Relaxed structures from a DFT study of the intrinsic stacking fault on (111) in a random zinc-blende Al0.75In0.25As alloy

They can include metastable forms and reference structures, such as a clean host or a free molecule. Learned potentials proposed many of the starting structures, and made any amorphous part.

The alloy (54 Al, 72 As and 18 In atoms), relaxed in r2SCAN:
144
Lattice="12.2645 -7.0809 0 0 14.1618 0 -2.0441 1.1802 20.0534" pbc="T T T"
Al 8.218 -4.714 0.393
Al 10.218 -1.251 0.417
Al 6.16 -1.224 0.434
In 8.171 2.323 0.426
Al -0.023 2.405 0.407
Al 4.058 2.352 0.443
Al 2.009 5.916 0.395
In 6.115 5.949 0.435
Al 10.215 5.94 0.433
Al 4.113 9.447 0.423
Al 2.091 -1.15 0.48
In 0.022 9.432 0.479
As 2.161 -1.215 2.938
As 10.216 -1.18 2.912
As 6.196 -1.083 2.896
As 4.189 2.327 2.918
As -0.104 2.454 2.856
As 10.064 5.784 2.895
As 2.032 6.073 2.871
As 4.024 9.381 2.893
As 8.281 9.351 2.878
As 8.177 2.333 3.061
As 6.115 5.887 3.066
As -0.019 9.461 3.112
In -0.059 14.142 3.714
In 6.16 -3.546 3.779
Al 10.185 -3.517 3.767
Al 4.158 -0.001 3.753
Al 8.216 -0.012 3.793
Al 6.151 3.523 3.817
Al 10.182 3.507 3.813
In 2.054 3.607 3.757
Al -0.035 7.085 3.77
Al 4.089 7.092 3.773
Al 8.16 7.055 3.801
Al 2.074 10.624 3.752
As 4.22 -0.038 6.229
As -0.11 7.027 6.234
As 4.208 7.049 6.237
As 2.175 10.731 6.193
As 10.183 -3.55 6.256
As 8.195 -0.051 6.273
As 6.123 3.504 6.29
As 10.106 3.459 6.266
As 8.166 7.062 6.287
As -0.145 14.242 6.312
As 6.178 -3.544 6.401
As 2.029 3.696 6.367
Al 8.203 -2.364 7.15
Al 4.163 -2.337 7.129
Al 10.188 1.141 7.107
In 2.064 1.189 7.126
Al 6.199 1.152 7.08
Al -0.08 4.726 7.102
Al 4.127 4.738 7.073
Al 8.146 4.698 7.088
In 2.051 8.277 7.084
Al 6.168 8.268 7.112
Al 10.131 8.292 7.135
In -0.028 11.785 7.165
As 6.281 1.087 9.544
As 8.281 4.628 9.546
As 4.089 4.719 9.506
As 8.201 -2.36 9.632
As 4.106 -2.307 9.607
As 10.288 1.151 9.595
As -0.141 4.667 9.558
As 10.141 8.231 9.615
As 6.137 8.412 9.573
As 1.896 1.089 9.733
As 2.046 8.45 9.693
As -0.005 11.798 9.794
Al 6.171 -1.209 10.434
In 4.115 2.278 10.434
Al 8.255 2.304 10.395
Al -0.113 2.351 10.403
In 1.986 5.948 10.437
In 6.184 5.941 10.442
Al 10.192 5.884 10.443
Al 8.177 -4.687 10.465
Al 10.2 -1.172 10.455
Al -0.024 9.46 10.528
Al 4.118 9.525 10.459
Al 2.063 12.931 10.496
As -0.164 2.442 12.843
As 6.185 -1.207 12.919
As 10.241 -1.156 12.936
As 8.28 2.265 12.865
As 10.041 5.812 12.903
As 4.134 9.469 12.939
As 2.165 12.885 12.944
As 8.163 -4.702 12.956
As 4.089 2.215 13.037
As 2.039 6.067 13.048
As 0.004 9.457 13.007
As 6.089 6.012 13.05
In -0.036 14.128 13.675
Al 6.147 -3.53 13.782
Al 10.16 -3.48 13.773
Al 4.156 -0.105 13.8
Al 8.201 -0.031 13.752
Al 10.2 3.499 13.768
In 1.99 3.569 13.8
Al -0.034 7.122 13.829
Al 8.14 7.119 13.786
Al 4.081 7.168 13.842
Al 2.092 10.575 13.771
In 6.19 3.518 13.852
As 10.223 -3.385 16.249
As 8.176 -0.006 16.235
As 10.079 3.462 16.241
As 8.062 7.022 16.24
As 2.192 10.544 16.233
As 6.179 -3.557 16.267
As 4.226 -0.114 16.262
As -0.006 0.013 16.266
As -0.018 7.127 16.304
As 4.086 7.101 16.322
As 2.011 3.682 16.4
As 6.095 3.498 16.47
Al 8.167 -2.326 17.096
Al 6.171 1.118 17.131
Al 10.178 1.148 17.102
Al 8.132 4.713 17.117
Al 4.075 4.76 17.138
Al 2.041 8.254 17.108
Al 6.124 8.271 17.098
In 0.009 11.723 17.106
Al 4.16 11.743 17.146
In 10.153 -5.851 17.181
In 2.125 1.185 17.171
Al -0.028 4.806 17.18
As 8.18 -2.374 19.585
As 6.151 1.017 19.598
As 10.174 1.068 19.583
As 3.967 4.679 19.585
As 8.193 4.852 19.566
As 1.912 8.341 19.575
As 6.231 8.334 19.569
As -0.015 4.729 19.673
As 4.113 11.769 19.65
As 0.118 11.881 19.721
As -2.016 1.204 19.816
As 2.085 1.174 19.788

The alloy (54 Al, 72 As and 18 In atoms), relaxed in r2SCAN:
144
Lattice="12.2645 -7.0809 0 0 14.1618 0 0 -2.3603 20.0535" pbc="T T T"
Al 8.185 -4.739 0.375
In 10.205 -1.226 0.431
Al 4.057 2.39 0.434
In 8.171 2.387 0.421
Al 12.261 2.384 0.431
In 2.064 5.918 0.44
Al 6.137 5.935 0.4
Al 10.239 5.909 0.444
Al 4.154 9.457 0.419
Al 12.246 -4.757 0.457
Al 2.031 -1.171 0.458
Al 6.127 -1.238 0.454
As 12.253 -4.708 2.942
As 8.235 -4.613 2.852
As 6.249 -1.24 2.926
As 1.937 -1.109 2.899
As 12.109 2.241 2.894
As 4.071 2.535 2.902
As 10.303 5.805 2.916
As 6.056 5.851 2.873
As 4.225 9.4 2.89
As 10.226 -1.207 3.061
As 8.156 2.333 3.058
As 2.032 5.934 3.082
Al 4.119 7.092 3.743
In 2.003 10.572 3.714
Al 12.221 -7.06 3.777
Al 6.208 -3.558 3.755
Al 10.246 -3.548 3.795
Al 8.2 -0.026 3.822
Al 12.234 -0.033 3.807
In 4.109 0.053 3.752
Al 10.197 3.501 3.809
Al 2.005 3.563 3.779
Al 6.135 3.558 3.763
In 8.183 7.094 3.769
As 6.262 -3.587 6.229
As 1.934 3.493 6.24
As 6.256 3.513 6.228
As 4.217 7.194 6.187
As 12.226 -7.089 6.263
As 10.23 -3.593 6.274
As 12.152 -0.086 6.261
As 8.167 -0.039 6.295
As 10.212 3.514 6.293
As 1.904 10.689 6.312
As 4.077 0.154 6.365
As 8.218 7.082 6.394
In 4.108 -2.353 7.123
Al 8.238 -2.391 7.084
Al 12.226 -2.4 7.107
Al 1.967 1.186 7.101
Al 6.172 1.201 7.068
Al 10.193 1.152 7.091
In 4.099 4.739 7.079
Al 8.213 4.731 7.105
Al 12.18 4.748 7.13
Al 6.205 8.282 7.134
Al 10.243 -5.904 7.153
In 2.015 8.237 7.171
As 8.322 -2.453 9.549
As 10.329 1.087 9.549
As 6.131 1.187 9.502
As 10.243 -5.897 9.635
As 1.903 1.129 9.56
As 0.062 4.696 9.594
As 12.188 4.695 9.61
As 8.178 4.879 9.566
As 6.148 8.318 9.611
As 3.943 -2.45 9.731
As 4.09 4.913 9.69
As 2.035 8.258 9.798
Al 8.214 -4.749 10.443
In 6.158 -1.253 10.43
Al 1.936 -1.191 10.404
Al 10.294 -1.237 10.401
In 4.028 2.411 10.438
In 8.231 2.405 10.429
Al 12.236 2.352 10.444
Al 12.243 -4.707 10.455
Al 2.019 5.918 10.526
Al 10.219 5.933 10.459
Al 6.16 5.988 10.46
Al 4.104 9.392 10.494
As 1.893 -1.108 12.846
As 8.232 -4.754 12.931
As 10.323 -1.279 12.873
As 12.088 2.284 12.903
As 0.024 2.389 12.938
As 6.173 5.929 12.94
As 10.206 5.912 12.949
As 4.208 9.341 12.94
As 6.143 -1.323 13.033
As 8.136 2.471 13.035
As 2.049 5.913 13.004
As 4.086 2.522 13.051
Al 12.207 -7.023 13.742
Al 12.247 -0.03 13.747
In 2.015 10.58 13.697
Al 6.196 -3.644 13.789
Al 10.246 -3.574 13.769
In 4.046 0.023 13.808
Al 2.018 3.582 13.841
Al 6.132 3.627 13.829
Al 10.177 3.576 13.793
Al 4.129 7.035 13.775
Al 8.191 7.079 13.788
In 8.238 -0.013 13.857
As 6.257 -3.645 16.246
As 12.127 -0.055 16.209
As 0.003 0.156 16.203
As 4.221 7.012 16.24
As 10.219 -3.546 16.261
As 10.093 3.481 16.252
As 2.039 3.592 16.323
As 6.142 3.563 16.302
As 8.221 7.048 16.276
As 2.048 10.624 16.294
As 4.071 0.139 16.41
As 8.142 -0.021 16.477
Al 10.22 -5.889 17.08
Al 8.193 -2.406 17.111
Al 12.231 -2.355 17.073
Al 2.009 1.249 17.145
Al 10.192 1.172 17.133
Al 4.119 4.717 17.111
Al 8.159 4.717 17.147
In 12.193 4.781 17.141
Al 6.202 8.211 17.118
In 4.172 -2.352 17.21
Al 6.122 1.243 17.158
In 2.04 8.173 17.161
As 12.248 -2.235 19.533
As 10.238 -6.049 19.556
As 8.05 -2.432 19.562
As 1.992 1.07 19.614
As 6.009 1.271 19.617
As 10.332 1.266 19.595
As 4.197 4.806 19.582
As 6.159 8.252 19.606
As 8.199 4.701 19.65
As 4.098 -2.368 19.839
As 2.076 8.258 19.802
As 0.002 11.797 19.759

The alloy (54 Al, 72 As and 18 In atoms), relaxed in r2SCAN:
144
Lattice="12.2645 -7.0809 0 0 14.1618 0 2.0441 1.1802 20.0544" pbc="T T T"
Al 12.287 -4.685 0.446
Al 6.205 -1.17 0.436
Al 10.228 -1.206 0.386
Al 8.158 2.328 0.404
Al 4.073 2.402 0.403
Al 2.028 5.845 0.416
Al 6.107 5.92 0.403
Al 8.185 9.464 0.383
In 12.232 2.306 0.471
In 10.182 5.932 0.466
In 4.142 9.431 0.468
Al 2.053 13.015 0.483
As 12.358 -4.794 2.918
As 6.27 -1.228 2.902
As 10.278 -1.072 2.858
As 8.281 2.31 2.889
As 3.98 2.453 2.854
As 2.036 5.912 2.913
As 6.122 6.071 2.876
As 8.105 9.385 2.861
As 1.898 12.869 2.936
As 12.259 2.331 3.093
As 10.194 5.876 3.091
As 4.089 9.464 3.104
In 4.058 -0.022 3.708
Al 8.25 -0.007 3.744
In 6.15 3.597 3.741
In 10.226 -3.527 3.771
Al 12.295 -0.016 3.796
Al 10.227 3.512 3.829
Al 2.011 3.574 3.774
Al 4.056 7.09 3.768
Al 8.172 7.099 3.771
Al 12.243 7.057 3.814
Al 2.018 10.584 3.817
Al 6.173 10.625 3.752
As 8.308 -0.04 6.221
As 3.98 7.029 6.233
As 8.293 7.058 6.235
As 6.266 10.736 6.194
As 12.279 -0.057 6.274
As 3.953 0.081 6.307
As 2.011 3.533 6.261
As 10.206 3.501 6.299
As 12.254 7.063 6.298
As 1.935 10.535 6.269
As 10.262 -3.539 6.395
As 6.122 3.694 6.356
Al 8.252 -2.334 7.133
Al 10.284 1.148 7.082
Al 1.962 1.21 7.134
In 6.156 1.191 7.127
Al 4.014 4.726 7.098
Al 8.213 4.744 7.067
Al 12.236 4.694 7.087
Al 2.01 8.218 7.106
In 6.136 8.282 7.087
Al 10.253 8.274 7.111
Al 12.29 -2.367 7.151
In 4.061 11.788 7.167
As 10.364 1.084 9.546
As 12.369 4.624 9.546
As 8.174 4.724 9.5
As 12.285 -2.363 9.634
As 8.193 -2.307 9.61
As 1.968 1.151 9.616
As 3.944 4.668 9.555
As 2.108 8.233 9.593
As 10.22 8.417 9.571
As 5.981 1.086 9.734
As 6.13 8.45 9.697
As 4.08 11.801 9.797
Al 10.258 -1.209 10.44
In 8.197 2.283 10.423
Al 12.338 2.3 10.396
Al 3.979 2.355 10.408
In 6.07 5.945 10.435
In 10.274 5.944 10.432
Al 2.012 12.967 10.448
Al 12.264 -4.692 10.463
Al 6.152 -1.234 10.501
Al 2.019 5.911 10.45
Al 4.061 9.462 10.527
Al 8.203 9.526 10.465
As 3.939 2.454 12.85
As 6.265 -1.286 12.949
As 10.276 -1.208 12.925
As 12.365 2.26 12.867
As 2.063 5.932 12.931
As 8.226 9.466 12.947
As 1.868 12.898 12.91
As 12.257 -4.71 12.954
As 8.174 2.217 13.024
As 10.184 6.013 13.039
As 6.129 6.06 13.044
As 4.094 9.461 13.006
In 4.066 -0.029 13.657
Al 10.246 -3.534 13.783
Al 8.248 -0.095 13.799
Al 12.287 -0.032 13.768
In 10.27 3.52 13.835
Al 1.983 3.608 13.756
In 6.094 3.572 13.834
Al 4.058 7.124 13.816
Al 12.226 7.114 13.804
Al 8.171 7.157 13.831
Al 2.021 10.579 13.762
Al 6.183 10.566 13.787
As 4.099 0.016 16.244
As 2.039 3.709 16.224
As 1.89 10.536 16.23
As 10.28 -3.559 16.265
As 8.316 -0.09 16.26
As 12.257 -0.009 16.261
As 12.135 7.015 16.268
As 4.074 7.127 16.286
As 8.171 7.082 16.305
As 6.279 10.53 16.257
As 10.162 3.501 16.446
As 6.119 3.684 16.443
Al 8.262 -2.402 17.105
Al 12.262 -2.332 17.128
In 1.988 1.239 17.119
Al 12.198 4.686 17.115
Al 2.013 8.223 17.093
Al 6.139 8.223 17.117
Al 10.179 8.271 17.101
In 4.082 11.724 17.077
Al 10.256 1.143 17.15
In 6.21 1.179 17.211
Al 4.053 4.807 17.152
Al 8.181 4.771 17.205
As 12.284 -2.38 19.637
As 8.291 -2.28 19.577
As 10.249 1.167 19.63
As 4.075 4.712 19.627
As 12.155 4.677 19.567
As 2.052 8.117 19.567
As 6.091 8.142 19.594
As 10.095 8.343 19.571
As 2.136 1.264 19.729
As 8.178 4.734 19.692
As 4.084 11.91 19.682
As 6.177 1.185 19.841

The alloy (54 Al, 72 As and 18 In atoms), relaxed in r2SCAN:
144
Lattice="12.2645 -7.0809 0 0 14.1618 0 0 -2.3603 20.0511" pbc="T T T"
Al 10.229 -5.824 0.412
Al 4.138 -2.36 0.448
Al 8.158 -2.397 0.417
Al 12.242 -2.402 0.398
Al 6.123 1.164 0.429
In 10.199 1.156 0.416
Al 4.076 4.685 0.437
In 8.182 4.749 0.387
In 2.071 8.205 0.413
Al 6.144 8.29 0.361
Al 2.017 1.221 0.451
Al 0.002 11.88 0.45
As 6.03 8.312 2.831
As 10.283 -5.798 2.882
As 4.206 -2.425 2.902
As 8.206 -2.361 2.915
As 12.244 -2.36 2.886
As 6.29 1.24 2.889
As 1.931 1.255 2.911
As 4.097 4.688 2.941
As 12.113 4.804 2.909
As 8.187 4.627 3.005
As 2.011 8.087 3.028
As 10.251 1.174 3.053
In 4.112 0.052 3.747
Al 2.004 3.572 3.74
Al 4.111 7.053 3.733
In 1.992 10.606 3.743
Al 12.217 -7.039 3.767
Al 6.197 -3.563 3.752
Al 10.241 -3.512 3.759
Al 12.231 -0.079 3.796
Al 8.215 -0.02 3.782
Al 6.15 3.528 3.766
Al 10.209 3.522 3.835
In 8.167 7.119 3.79
As 6.261 -3.59 6.234
As 1.935 3.509 6.219
As 6.262 3.496 6.238
As 4.225 7.183 6.184
As 12.225 -7.085 6.261
As 10.237 -3.575 6.253
As 12.151 -0.11 6.258
As 8.167 -0.045 6.269
As 10.213 3.515 6.319
As 1.899 10.701 6.342
As 4.073 0.151 6.366
As 8.218 7.089 6.414
Al 10.246 -5.888 7.141
In 4.111 -2.353 7.142
Al 8.24 -2.389 7.075
Al 12.231 -2.406 7.118
Al 10.194 1.141 7.08
Al 1.967 1.199 7.086
Al 6.174 1.187 7.066
In 4.105 4.731 7.086
Al 8.21 4.731 7.115
Al 6.201 8.28 7.142
Al 12.175 4.758 7.151
In 2.016 8.229 7.157
As 8.323 -2.453 9.541
As 1.903 1.132 9.549
As 10.33 1.079 9.54
As 6.139 1.174 9.5
As 10.244 -5.894 9.627
As 0.065 4.689 9.602
As 12.185 4.696 9.626
As 8.177 4.876 9.577
As 6.144 8.313 9.617
As 3.943 -2.451 9.749
As 4.093 4.905 9.695
As 2.036 8.254 9.789
Al 8.213 -4.747 10.432
In 6.163 -1.259 10.441
Al 1.934 -1.183 10.407
Al 10.295 -1.239 10.398
Al 12.235 2.344 10.442
In 4.034 2.4 10.432
In 8.235 2.398 10.428
Al 12.244 -4.712 10.458
Al 2.023 5.916 10.524
Al 10.218 5.94 10.464
Al 6.159 5.985 10.471
Al 4.101 9.386 10.503
As 1.885 -1.091 12.849
As 8.226 -4.744 12.916
As 10.322 -1.273 12.869
As 12.089 2.277 12.902
As 0.021 2.392 12.939
As 6.14 -1.319 13.043
As 4.094 2.521 13.043
As 8.143 2.467 13.035
As 2.055 5.913 13.002
As 6.176 5.929 12.953
As 10.208 5.923 12.955
As 4.208 9.336 12.951
In 2.014 10.59 13.675
Al 12.203 -7.011 13.767
Al 6.195 -3.64 13.796
Al 10.238 -3.569 13.755
In 4.041 0.029 13.815
Al 12.253 -0.041 13.752
Al 2.024 3.579 13.824
Al 6.14 3.618 13.832
Al 10.182 3.58 13.787
Al 4.131 7.028 13.794
Al 8.193 7.095 13.781
In 8.238 -0.017 13.867
As 12.259 -6.91 16.24
As 10.201 -3.543 16.242
As 12.137 -0.085 16.218
As 10.098 3.484 16.245
As 6.254 -3.643 16.256
As 6.157 3.542 16.307
As 2.046 3.581 16.298
As 4.22 6.988 16.267
As 8.222 7.073 16.264
As 2.045 10.631 16.267
As 4.062 0.138 16.416
As 8.147 -0.032 16.49
Al 10.205 -5.86 17.103
Al 8.191 -2.411 17.135
Al 12.23 -2.404 17.056
Al 10.203 1.166 17.101
Al 4.125 4.675 17.11
Al 8.164 4.746 17.106
In 12.198 4.781 17.13
In 2.038 8.187 17.133
Al 6.198 8.212 17.117
In 4.162 -2.353 17.201
Al 6.123 1.217 17.162
Al 2.015 1.264 17.165
As 12.257 -2.502 19.505
As 10.361 1.248 19.536
As 10.203 -5.872 19.592
As 8.05 -2.454 19.595
As 6.034 1.113 19.614
As 2.025 1.188 19.646
As 4.224 4.627 19.574
As 8.206 4.876 19.578
As 6.125 8.262 19.596
As 12.252 -9.381 19.744
As 4.062 -2.357 19.823
As 2.055 8.376 19.755

The alloy (54 Al, 72 As and 18 In atoms), relaxed in r2SCAN:
144
Lattice="12.2645 -7.0809 0 0 14.1618 0 2.0441 1.1802 20.0534" pbc="T T T"
Al 8.139 -2.391 0.375
Al 12.259 -2.389 0.382
Al 6.118 1.147 0.419
Al 2.006 1.222 0.448
In 10.205 1.151 0.411
Al 4.048 4.7 0.393
In 8.196 4.766 0.387
In 2.071 8.226 0.423
Al 6.154 8.27 0.417
Al 10.217 8.305 0.414
Al 12.297 4.778 0.481
Al 4.106 11.778 0.454
As 8.078 -2.307 2.843
As 12.334 -2.266 2.858
As 6.257 1.136 2.876
As 1.902 1.276 2.908
As 3.969 4.786 2.866
As 6.144 8.227 2.926
As 10.212 8.173 2.882
As 4.069 11.63 2.914
As 10.257 1.184 3.049
As 12.291 4.716 2.964
As 8.321 4.778 3.004
As 2.032 8.246 3.045
In 4.05 -0.023 3.709
Al 6.147 10.596 3.715
In 10.218 -3.52 3.767
Al 8.223 -0.019 3.772
Al 12.284 -0.003 3.816
Al 10.28 3.54 3.821
Al 2 3.588 3.765
In 6.125 3.589 3.77
Al 4.076 7.086 3.76
Al 8.202 7.095 3.767
Al 12.234 7.069 3.773
Al 2.021 10.58 3.776
As 3.999 7.037 6.234
As 8.314 7.054 6.238
As 1.935 10.531 6.242
As 6.256 10.726 6.17
As 8.292 -0.049 6.25
As 12.28 -0.049 6.295
As 3.943 0.075 6.314
As 2.009 3.542 6.26
As 10.228 3.506 6.299
As 12.248 7.061 6.273
As 10.262 -3.535 6.396
As 6.113 3.688 6.385
Al 8.24 -2.348 7.132
Al 1.951 1.213 7.122
Al 10.28 1.151 7.085
Al 4.012 4.734 7.107
Al 8.221 4.738 7.062
Al 12.249 4.7 7.083
Al 2.021 8.223 7.103
In 6.156 8.279 7.091
Al 10.262 8.277 7.113
Al 12.289 -2.362 7.156
In 6.142 1.183 7.151
In 4.059 11.777 7.159
As 10.363 1.089 9.549
As 12.38 4.628 9.541
As 8.181 4.719 9.498
As 12.286 -2.358 9.638
As 8.189 -2.313 9.611
As 1.965 1.155 9.606
As 3.944 4.673 9.563
As 2.112 8.236 9.592
As 10.228 8.417 9.574
As 6.141 8.449 9.699
As 5.983 1.09 9.756
As 4.082 11.798 9.789
Al 10.254 -1.208 10.435
In 8.203 2.286 10.444
Al 12.34 2.304 10.393
Al 3.972 2.356 10.409
In 6.078 5.943 10.435
In 10.279 5.939 10.427
Al 2.018 12.971 10.441
Al 12.266 -4.687 10.467
Al 6.15 -1.237 10.501
Al 2.021 5.916 10.459
Al 4.067 9.459 10.522
Al 8.209 9.524 10.471
As 6.252 -1.288 12.949
As 10.267 -1.206 12.92
As 12.362 2.263 12.865
As 3.926 2.449 12.85
As 2.064 5.931 12.941
As 1.867 12.899 12.9
As 12.251 -4.704 12.957
As 8.184 2.217 13.048
As 10.185 6.006 13.035
As 6.135 6.057 13.046
As 4.096 9.453 12.998
As 8.223 9.464 12.953
In 4.057 -0.031 13.67
Al 2.027 10.579 13.743
Al 10.238 -3.527 13.785
Al 8.237 -0.105 13.803
Al 12.282 -0.032 13.759
Al 1.978 3.607 13.768
In 6.086 3.564 13.82
Al 4.067 7.121 13.824
Al 12.225 7.117 13.791
Al 8.181 7.154 13.835
Al 6.177 10.565 13.784
In 10.282 3.526 13.869
As 12.251 -0.005 16.247
As 2.035 3.705 16.241
As 12.141 7.026 16.249
As 1.911 10.539 16.206
As 10.267 -3.541 16.268
As 8.299 -0.107 16.266
As 4.09 0.019 16.259
As 4.096 7.125 16.298
As 8.197 7.082 16.311
As 6.266 10.532 16.252
As 6.114 3.676 16.424
As 10.197 3.518 16.493
Al 8.235 -2.418 17.129
Al 12.254 -2.323 17.12
Al 10.24 1.137 17.123
In 1.978 1.234 17.141
Al 12.255 4.712 17.114
Al 4.058 4.8 17.148
Al 2.015 8.224 17.051
Al 6.171 8.229 17.112
Al 10.201 8.291 17.097
In 4.079 11.73 17.097
In 6.205 1.182 17.21
Al 8.172 4.76 17.182
As 2.047 8.129 19.5
As 8.15 -2.382 19.615
As 12.251 -2.344 19.62
As 10.098 1.094 19.573
As 4.06 4.716 19.617
As 8.081 4.656 19.643
As 12.418 4.791 19.554
As 6.268 8.187 19.579
As 10.238 8.419 19.56
As 4.093 11.91 19.707
As 2.03 1.22 19.759
As 6.095 1.167 19.835

The alloy (54 Al, 72 As and 18 In atoms), relaxed in r2SCAN:
144
Lattice="12.2645 -7.0809 0 0 14.1618 0 -2.0441 1.1802 20.0528" pbc="T T T"
Al 10.185 -5.827 0.41
Al 8.163 -2.385 0.388
Al 4.113 -2.347 0.435
Al 2.059 1.203 0.45
In 10.196 1.152 0.392
Al -0.036 4.688 0.382
Al 4.097 4.699 0.398
In 8.178 4.76 0.421
Al 6.156 8.262 0.374
Al 6.111 1.156 0.451
In 2.082 8.223 0.46
Al 0.024 11.834 0.457
As 10.061 -5.807 2.878
As 8.252 -2.272 2.863
As 2.152 1.14 2.904
As 6.181 1.189 2.939
As -0.121 4.786 2.858
As 4.226 4.772 2.868
As 6.134 8.154 2.852
As -0.031 11.64 2.914
As 4.005 11.843 2.891
As 10.212 1.181 3.022
As 8.21 4.721 3.057
As 2.054 8.214 3.098
Al 2.05 10.614 3.748
In -0.062 14.146 3.713
In 6.147 -3.545 3.774
Al 10.179 -3.501 3.759
Al 4.153 -0.006 3.75
Al 8.194 0.01 3.785
Al 6.167 3.531 3.779
Al 10.207 3.497 3.805
In 2.049 3.607 3.755
Al -0.039 7.072 3.79
Al 4.139 7.058 3.765
Al 8.146 7.08 3.792
As 4.212 -0.041 6.233
As 4.244 7.037 6.238
As 2.161 10.738 6.196
As 10.185 -3.543 6.255
As 8.184 -0.045 6.272
As 10.116 3.445 6.264
As 6.125 3.501 6.266
As -0.108 7.03 6.258
As 8.162 7.068 6.286
As -0.151 14.241 6.318
As 6.175 -3.543 6.401
As 2.029 3.701 6.372
Al 8.2 -2.359 7.145
Al 4.156 -2.338 7.129
Al 10.183 1.136 7.117
In 2.058 1.191 7.131
Al 6.19 1.155 7.077
Al -0.08 4.727 7.112
Al 4.137 4.731 7.071
Al 8.15 4.695 7.067
In 2.072 8.271 7.071
Al 6.177 8.273 7.126
Al 10.128 8.298 7.134
In -0.034 11.786 7.181
As 6.274 1.092 9.542
As 8.283 4.626 9.53
As 4.093 4.717 9.503
As 8.199 -2.357 9.629
As 4.102 -2.307 9.609
As 10.282 1.151 9.602
As -0.145 4.667 9.567
As 10.139 8.236 9.615
As 6.137 8.417 9.584
As 1.894 1.09 9.741
As 2.051 8.449 9.685
As -0.011 11.799 9.805
Al 6.169 -1.205 10.429
In 4.112 2.282 10.442
Al 8.249 2.306 10.393
Al -0.114 2.351 10.412
In 1.988 5.946 10.429
In 6.191 5.939 10.432
Al 10.186 5.888 10.441
Al 8.177 -4.683 10.47
Al 10.196 -1.171 10.464
Al -0.021 9.455 10.522
Al 4.116 9.526 10.466
Al 2.06 12.929 10.501
As 6.187 -1.206 12.913
As 10.241 -1.154 12.947
As 8.278 2.264 12.862
As -0.157 2.444 12.854
As 10.043 5.816 12.9
As 4.135 9.465 12.947
As 8.168 -4.7 12.961
As 4.094 2.217 13.045
As 6.102 6.008 13.039
As 2.049 6.061 13.039
As 0.012 9.451 13.001
As 2.164 12.878 12.95
Al 10.205 3.498 13.747
In -0.036 14.128 13.682
Al 6.148 -3.527 13.78
Al 10.163 -3.478 13.778
Al 4.155 -0.107 13.792
Al 8.196 -0.028 13.76
In 1.997 3.572 13.815
Al -0.021 7.118 13.827
Al 8.143 7.12 13.792
Al 4.093 7.156 13.83
Al 2.092 10.567 13.784
In 6.196 3.522 13.859
As 8.159 0.003 16.249
As 10.085 3.46 16.213
As 8.061 7.03 16.25
As 6.171 -3.546 16.263
As 10.217 -3.378 16.254
As 4.217 -0.113 16.251
As -0.012 0.018 16.274
As 0.001 7.121 16.301
As 4.103 7.08 16.305
As 2.181 10.533 16.254
As 2.017 3.688 16.418
As 6.105 3.512 16.479
Al 8.16 -2.322 17.095
Al 6.142 1.137 17.129
Al 10.192 1.146 17.061
Al 8.154 4.714 17.106
Al 2.075 8.227 17.105
Al 6.114 8.282 17.086
In -0.004 11.723 17.103
Al 4.149 11.748 17.138
In 10.149 -5.841 17.184
In 2.127 1.187 17.164
Al -0.032 4.804 17.181
Al 4.087 4.754 17.164
As 10.232 1.052 19.513
As 8.307 4.794 19.544
As 6.153 8.401 19.546
As 8.157 -2.339 19.577
As 5.995 1.096 19.584
As 4.008 4.643 19.621
As 2.172 8.184 19.567
As 4.073 11.791 19.632
As -0.019 4.725 19.666
As 0.02 11.904 19.714
As 10.204 -5.849 19.816
As 2.035 1.177 19.774
